Relaxed structures: LaOI on Mo0.5W0.5S2

In the stack, the two sheets are strained by up to about 3% to share a cell.

The stack (I24La24Mo12O24S48W12), relaxed in r2SCAN+rVV10:
144
Lattice="12.5577 0 0 -3.6508 16.5339 0 0 0 26.8969" pbc="T T F"
S -0.061 1.837 6.995
S 3.078 1.839 6.996
S 6.217 1.841 6.998
S 9.355 1.838 6.993
S 1.427 4.589 6.998
S 4.566 4.589 6.999
S 7.706 4.589 6.998
S 10.844 4.592 6.998
S -0.231 7.346 6.997
S 2.908 7.347 6.999
S 6.048 7.346 6.998
S 9.186 7.348 6.997
S -1.885 10.102 6.995
S 1.254 10.101 6.991
S 4.395 10.099 6.993
S 7.533 10.102 6.993
S -0.401 12.861 7
S 2.738 12.863 7.001
S 5.878 12.862 6.999
S 9.017 12.86 7.001
S -2.054 15.609 6.996
S 1.084 15.611 6.995
S 4.225 15.609 6.995
S 7.364 15.61 6.996
Mo 3.146 -0.001 8.557
Mo 6.286 -0.001 8.555
W 1.491 2.765 8.559
W 4.629 2.764 8.562
W 7.771 2.765 8.561
W 10.908 2.766 8.555
Mo -0.163 5.508 8.564
Mo 2.976 5.508 8.564
Mo 6.116 5.508 8.563
Mo 9.255 5.509 8.564
W -1.819 8.278 8.554
W 1.32 8.277 8.557
W 4.46 8.274 8.558
W 7.598 8.279 8.557
Mo -0.334 11.02 8.56
Mo 2.805 11.02 8.555
Mo 5.944 11.02 8.558
Mo 9.083 11.019 8.562
W -1.989 13.787 8.564
W 1.149 13.789 8.565
W 4.29 13.787 8.564
W 7.428 13.787 8.565
Mo -3.645 16.529 8.558
Mo 5.774 16.531 8.556
S -0.065 1.835 10.11
S 3.075 1.836 10.124
S 6.22 1.836 10.123
S 9.361 1.834 10.113
S 1.426 4.587 10.13
S 4.565 4.586 10.127
S 7.704 4.588 10.131
S 10.844 4.587 10.132
S -0.234 7.355 10.119
S 2.907 7.351 10.125
S 6.05 7.352 10.123
S 9.188 7.355 10.115
S -1.881 10.098 10.125
S 1.26 10.098 10.115
S 4.391 10.098 10.111
S 7.53 10.099 10.125
S -0.402 12.859 10.13
S 2.738 12.859 10.13
S 5.877 12.858 10.129
S 9.017 12.857 10.125
S -2.052 15.615 10.125
S 1.086 15.618 10.118
S 4.221 15.617 10.12
S 7.362 15.613 10.128
I 0.383 2.242 13.742
I 4.564 2.239 13.728
I 8.742 2.24 13.74
I 0.514 6.366 13.732
I 4.695 6.37 13.728
I 8.881 6.364 13.735
I 0.638 10.507 13.74
I 4.836 10.509 13.742
I 9.017 10.506 13.728
I 0.776 14.631 13.735
I 4.967 14.633 13.731
I 9.148 14.637 13.727
La 2.404 0.17 15.627
La 6.588 0.17 15.627
La 10.774 0.17 15.627
La 2.536 4.303 15.628
La 6.722 4.304 15.627
La 10.909 4.304 15.628
La -1.516 8.437 15.627
La 2.67 8.437 15.628
La 6.857 8.437 15.627
La -1.383 12.571 15.627
La 2.805 12.571 15.628
La 6.99 12.571 15.628
O 0.311 0.169 16.807
O 4.495 0.169 16.807
O 8.68 0.169 16.807
O 2.471 2.236 16.813
O 6.655 2.237 16.813
O 10.84 2.236 16.812
O 0.444 4.303 16.808
O 4.629 4.303 16.808
O 8.816 4.303 16.808
O 2.604 6.372 16.812
O 6.789 6.371 16.812
O 10.975 6.371 16.812
O 0.576 8.436 16.807
O 4.764 8.436 16.807
O 8.949 8.436 16.807
O -1.449 10.504 16.813
O 2.736 10.503 16.812
O 6.925 10.503 16.813
O 0.712 12.57 16.808
O 4.898 12.57 16.808
O 9.082 12.57 16.808
O -1.316 14.638 16.812
O 2.871 14.638 16.812
O 7.057 14.639 16.812
La 0.377 2.236 17.992
La 4.563 2.237 17.993
La 8.748 2.237 17.992
La 0.511 6.37 17.993
La 4.697 6.37 17.993
La 8.882 6.369 17.993
La 0.644 10.504 17.993
La 4.83 10.503 17.992
La 9.017 10.504 17.993
La 0.778 14.636 17.993
La 4.964 14.637 17.993
La 9.15 14.637 17.993
I 2.402 0.17 19.89
I 6.589 0.17 19.89
I 10.775 0.17 19.889
I 2.537 4.304 19.889
I 6.723 4.304 19.889
I 10.909 4.303 19.889
I -1.515 8.437 19.89
I 2.671 8.437 19.889
I 6.856 8.437 19.89
I -1.382 12.571 19.889
I 2.805 12.57 19.889
I 6.99 12.571 19.889
